Relaxed structures: P6/mmm ThNi2(0001) on P-3m1 SrMg2N2(0001)

3 cells of ThNi2(0001) on 4 of SrMg2N2(0001), with [01-10] along [11-20]; the film is strained by +2.3% and +2.3% in the plane and −3.0% along its normal. The learned potential PET-MAD placed the film on the substrate, for up to three pairs of terminations. DFT then relaxed up to 6 Å on each side of the interface, with the rest of the substrate held and the rest of the film rigid, and the same atoms of each slab alone.

The interface (24 Mg, 24 N, 24 Ni, 12 Sr and 12 Th atoms), relaxed in r2SCAN+rVV10:
96
Lattice="7.2053 0 0 -3.6027 6.24 0 0 0 44.8" pbc="T T F"
Mg 1.801 1.041 6.675
Mg 5.403 1.041 6.675
Mg -0.001 4.161 6.675
Mg 3.602 4.161 6.675
N 0 2.079 7.259
N 3.602 2.079 7.259
N -1.802 5.199 7.259
N 1.801 5.199 7.259
Sr 0.009 0.006 9.029
Sr 3.612 0.006 9.029
Sr -1.792 3.126 9.029
Sr 1.81 3.126 9.029
N 1.803 1.04 10.82
N 5.406 1.04 10.82
N 0.002 4.16 10.82
N 3.605 4.16 10.82
Mg 0 2.08 11.37
Mg 3.603 2.08 11.37
Mg -1.801 5.2 11.37
Mg 1.801 5.2 11.37
Mg 1.801 1.04 13.024
Mg 5.404 1.04 13.024
Mg 0 4.16 13.024
Mg 3.603 4.16 13.024
N 0 2.08 13.585
N 3.603 2.08 13.585
N -1.801 5.2 13.585
N 1.801 5.2 13.585
Sr 0 0 15.363
Sr 3.603 0 15.363
Sr -1.801 3.12 15.363
Sr 1.801 3.12 15.363
N 1.801 1.04 17.142
N 5.404 1.04 17.142
N 0 4.16 17.142
N 3.603 4.16 17.142
Mg 0 2.08 17.703
Mg 3.603 2.08 17.703
Mg -1.801 5.2 17.703
Mg 1.801 5.2 17.703
Mg 1.815 1.029 19.356
Mg 5.391 1.026 19.362
Mg 0.001 4.181 19.357
Mg 3.606 4.173 19.372
N 0.001 2.08 19.906
N 3.603 2.079 19.926
N -1.793 5.205 19.933
N 1.797 5.204 19.932
Sr -1.793 3.113 21.64
Sr 1.807 3.126 21.629
Sr 0.012 0.032 21.703
Sr -0.02 6.234 21.822
N 3.591 4.136 23.128
N 5.445 1.036 23.54
N 0 4.233 23.5
N 1.791 1.045 23.587
Mg 1.931 5.103 24.042
Mg 0.057 2.233 24.133
Mg 3.617 2.212 24.09
Mg -1.984 5.003 24.121
Ni 1.735 0.848 25.5
Ni 5.513 1.078 25.456
Ni 0.001 4.543 25.575
Ni 2.174 3.235 25.971
Ni 4.836 3.339 26.256
Th 3.041 5.333 27.315
Ni -1.607 5.362 27.261
Th 3.671 1.171 27.456
Th 0.056 2.783 27.493
Ni 4.81 3.364 29
Ni 1.264 0.823 29.16
Ni 2.391 3.039 29.315
Ni 5.979 1.197 29.399
Ni -0.963 5.171 29.498
Ni 1.352 5.212 29.451
Th 3.674 1.072 31.079
Th 0.071 3.152 31.079
Th 3.674 5.232 31.079
Ni 1.272 1.072 32.903
Ni 6.076 1.072 32.903
Ni 2.473 3.152 32.903
Ni 4.875 3.152 32.903
Ni -1.129 5.232 32.903
Ni 1.272 5.232 32.903
Th 3.668 1.071 34.653
Th 0.065 3.151 34.653
Th 3.668 5.231 34.653
Ni 1.285 1.074 36.642
Ni 6.089 1.073 36.636
Ni 2.486 3.153 36.636
Ni 4.887 3.154 36.642
Ni -1.117 5.233 36.636
Ni 1.285 5.234 36.642
Th 3.682 1.079 38.13
Th 0.079 3.159 38.13
Th 3.682 5.239 38.13

The strained slab of P6/mmm ThNi2(0001) alone (24 Ni and 12 Th atoms), relaxed in r2SCAN+rVV10:
36
Lattice="7.2053 0 0 -3.6027 6.24 0 0 0 25.6" pbc="T T F"
Ni 1.274 1.093 6.611
Ni 6.078 1.093 6.611
Ni 2.475 3.172 6.611
Ni 4.877 3.173 6.611
Ni -1.128 5.252 6.611
Ni 1.274 5.253 6.611
Th 3.676 1.094 8.209
Th 0.073 3.174 8.209
Th 3.676 5.254 8.209
Ni 1.276 1.095 10.163
Ni 6.079 1.093 10.163
Ni 2.476 3.173 10.163
Ni 4.879 3.175 10.163
Ni -1.126 5.253 10.163
Ni 1.276 5.255 10.163
Th 3.675 1.095 11.9
Th 0.072 3.175 11.9
Th 3.675 5.255 11.9
Ni 1.273 1.095 13.724
Ni 6.077 1.095 13.724
Ni 2.474 3.175 13.724
Ni 4.876 3.175 13.724
Ni -1.129 5.255 13.724
Ni 1.273 5.255 13.724
Th 3.669 1.094 15.474
Th 0.066 3.174 15.474
Th 3.669 5.254 15.474
Ni 1.285 1.097 17.464
Ni 6.089 1.096 17.457
Ni 2.487 3.176 17.457
Ni 4.888 3.177 17.464
Ni -1.116 5.256 17.457
Ni 1.285 5.257 17.464
Th 3.683 1.102 18.951
Th 0.08 3.182 18.951
Th 3.683 5.262 18.951

The interface (24 Mg, 24 N, 24 Ni, 12 Sr and 12 Th atoms), relaxed in r2SCAN+rVV10:
96
Lattice="7.2053 0 0 -3.6027 6.24 0 0 0 46.08" pbc="T T F"
Mg 1.801 1.041 6.608
Mg 5.403 1.041 6.608
Mg -0.001 4.161 6.608
Mg 3.602 4.161 6.608
N 0 2.079 7.193
N 3.602 2.079 7.193
N -1.802 5.199 7.193
N 1.801 5.199 7.193
Sr 0.009 0.006 8.962
Sr 3.612 0.006 8.962
Sr -1.792 3.126 8.962
Sr 1.81 3.126 8.962
N 1.803 1.04 10.753
N 5.406 1.04 10.753
N 0.002 4.16 10.753
N 3.605 4.16 10.753
Mg 0 2.08 11.303
Mg 3.603 2.08 11.303
Mg -1.801 5.2 11.303
Mg 1.801 5.2 11.303
Mg 1.801 1.04 12.957
Mg 5.404 1.04 12.957
Mg 0 4.16 12.957
Mg 3.603 4.16 12.957
N 0 2.08 13.518
N 3.603 2.08 13.518
N -1.801 5.2 13.518
N 1.801 5.2 13.518
Sr 0 0 15.297
Sr 3.603 0 15.297
Sr -1.801 3.12 15.297
Sr 1.801 3.12 15.297
N 1.801 1.04 17.075
N 5.404 1.04 17.075
N 0 4.16 17.075
N 3.603 4.16 17.075
Mg 0 2.08 17.637
Mg 3.603 2.08 17.637
Mg -1.801 5.2 17.637
Mg 1.801 5.2 17.637
Mg 1.788 1.033 19.3
Mg 5.417 1.033 19.301
Mg 0 4.161 19.282
Mg 3.602 4.178 19.3
N 0 2.096 19.849
N -1.789 5.194 19.849
N 3.602 2.082 19.899
N 1.788 5.194 19.85
Sr 3.601 0.034 21.622
Sr 1.829 3.108 21.619
Sr 5.373 3.108 21.617
Sr 0 0.006 21.665
N 1.796 1.047 23.269
N 5.405 1.048 23.257
N 3.601 4.166 23.265
Mg 3.602 2.082 23.943
Mg -0.006 1.954 24.183
Mg -1.932 5.277 24.188
Mg 1.929 5.282 24.184
N 0.001 4.176 24.492
Th 0.002 4.206 26.825
Th -0.005 0.059 27.292
Th 3.608 2.154 27.273
Ni 2.412 0.059 28.698
Ni 4.788 0.057 28.694
Ni -1.195 2.152 28.694
Ni 1.211 2.153 28.698
Ni -2.39 4.216 28.7
Ni 2.395 4.22 28.7
Th 0 4.224 30.576
Th 0 0.066 30.675
Th 3.61 2.144 30.67
Ni 2.403 0.064 32.448
Ni 4.805 0.064 32.448
Ni -1.199 2.144 32.448
Ni 1.202 2.144 32.448
Ni -2.4 4.224 32.448
Ni 2.403 4.224 32.448
Th 0.002 0.064 34.271
Th 3.604 2.144 34.271
Th 0.002 4.224 34.271
Ni 2.406 0.06 36.019
Ni 4.808 0.06 36.022
Ni -1.197 2.14 36.019
Ni 1.205 2.14 36.022
Ni -2.397 4.22 36.022
Ni 2.406 4.22 36.019
Th 0.009 0.066 37.924
Th 3.612 2.146 37.924
Th 0.009 4.226 37.924
Ni 2.413 0.062 39.526
Ni 4.815 0.061 39.526
Ni -1.19 2.142 39.526
Ni 1.212 2.141 39.526
Ni -2.39 4.221 39.526
Ni 2.413 4.222 39.526

The strained slab of P6/mmm ThNi2(0001) alone (24 Ni and 12 Th atoms), relaxed in r2SCAN+rVV10:
36
Lattice="7.2053 0 0 -3.6027 6.24 0 0 0 25.6" pbc="T T F"
Th -0.003 0.076 6.626
Th 3.6 2.157 6.626
Th -0.003 4.237 6.626
Ni 2.398 0.076 8.08
Ni 4.799 0.074 8.081
Ni -1.204 2.156 8.08
Ni 1.196 2.153 8.081
Ni -2.407 4.234 8.081
Ni 2.398 4.236 8.08
Th -0.01 0.072 10.068
Th 3.592 2.152 10.068
Th -0.01 4.232 10.068
Ni 2.392 0.073 11.874
Ni 4.794 0.073 11.874
Ni -1.21 2.153 11.874
Ni 1.191 2.153 11.874
Ni -2.411 4.233 11.874
Ni 2.392 4.233 11.874
Th -0.01 0.073 13.698
Th 3.593 2.153 13.698
Th -0.01 4.233 13.698
Ni 2.395 0.069 15.445
Ni 4.797 0.069 15.448
Ni -1.208 2.149 15.445
Ni 1.194 2.149 15.448
Ni -2.408 4.229 15.448
Ni 2.395 4.229 15.445
Th -0.002 0.075 17.351
Th 3.6 2.155 17.351
Th -0.002 4.235 17.351
Ni 2.401 0.071 18.953
Ni 4.804 0.07 18.953
Ni 1.201 2.15 18.953
Ni -1.201 2.151 18.953
Ni -2.402 4.23 18.953
Ni 2.401 4.231 18.953
